Relaxed structures: Fm-3m MgO(100) on P42/mnm SnO2(110)

5 cells of MgO(100) on 2 of SnO2(110), with [031] along [001]; the film is strained by +1.6% and −3.1% in the plane and +0.7% along its normal. The learned potential PET-MAD placed the film on the substrate, for up to three pairs of terminations. DFT then relaxed up to 6 Å on each side of the interface, with the rest of the substrate held and the rest of the film rigid, and the same atoms of each slab alone.

The strained slab of Fm-3m MgO(100) alone (45 Mg and 45 O atoms), relaxed in r2SCAN+rVV10:
90
Lattice="6.4097 0 0 0 6.7203 0 0 0 30.24" pbc="T T F"
Mg 4.816 0.001 6.697
O 2.893 0.673 6.657
Mg 0.971 1.345 6.697
O 5.457 2.017 6.657
Mg 3.534 2.689 6.697
O 1.612 3.361 6.657
Mg 6.098 4.033 6.697
O 4.175 4.705 6.657
Mg 2.252 5.377 6.697
O 0.33 6.049 6.657
O 4.816 0.001 8.794
Mg 2.894 0.673 8.788
O 0.971 1.345 8.794
Mg 5.457 2.017 8.788
O 3.535 2.689 8.794
Mg 1.612 3.361 8.788
O 6.098 4.033 8.794
Mg 4.176 4.705 8.788
O 2.253 5.377 8.794
Mg 0.33 6.049 8.788
Mg 4.817 0.001 10.903
O 2.894 0.673 10.902
Mg 0.971 1.345 10.903
O 5.458 2.017 10.902
Mg 3.535 2.689 10.903
O 1.612 3.361 10.902
Mg 6.099 4.033 10.903
O 4.176 4.705 10.902
Mg 2.253 5.377 10.903
O 0.33 6.049 10.902
O 4.817 0.001 13.014
Mg 2.894 0.673 13.014
O 0.971 1.345 13.014
Mg 5.458 2.017 13.014
O 3.535 2.689 13.014
Mg 1.612 3.361 13.014
O 6.099 4.033 13.014
Mg 4.176 4.705 13.014
O 2.253 5.377 13.014
Mg 0.33 6.049 13.014
Mg 4.817 0.001 15.12
O 2.894 0.673 15.12
Mg 0.971 1.345 15.12
O 5.458 2.017 15.12
Mg 3.535 2.689 15.12
O 1.612 3.361 15.12
Mg 6.099 4.033 15.12
O 4.176 4.705 15.12
Mg 2.253 5.377 15.12
O 0.33 6.049 15.12
O 4.817 0.001 17.227
Mg 2.894 0.673 17.227
O 0.971 1.345 17.227
Mg 5.458 2.017 17.227
O 3.535 2.689 17.227
Mg 1.612 3.361 17.227
O 6.099 4.033 17.227
Mg 4.176 4.705 17.227
O 2.253 5.377 17.227
Mg 0.33 6.049 17.227
Mg 4.815 0 19.336
O 2.892 0.672 19.318
Mg 0.969 1.344 19.336
O 5.456 2.016 19.318
Mg 3.533 2.688 19.336
O 1.61 3.36 19.318
Mg 6.097 4.032 19.336
O 4.174 4.704 19.318
Mg 2.251 5.376 19.336
O 0.328 6.048 19.318
O 4.813 -0.001 21.42
Mg 2.891 0.673 21.438
O 0.968 1.343 21.42
Mg 5.455 2.017 21.438
O 3.531 2.688 21.42
Mg 1.609 3.361 21.438
O 6.095 4.032 21.42
Mg 4.173 4.705 21.438
O 2.249 5.376 21.42
Mg 0.327 6.049 21.438
Mg 0.968 1.343 23.535
Mg 3.531 2.687 23.535
Mg 6.095 4.031 23.535
Mg 2.249 5.375 23.535
Mg 4.813 6.719 23.535
O 2.891 0.671 23.55
O 5.454 2.015 23.55
O 1.609 3.359 23.55
O 4.173 4.703 23.55
O 0.327 6.047 23.55
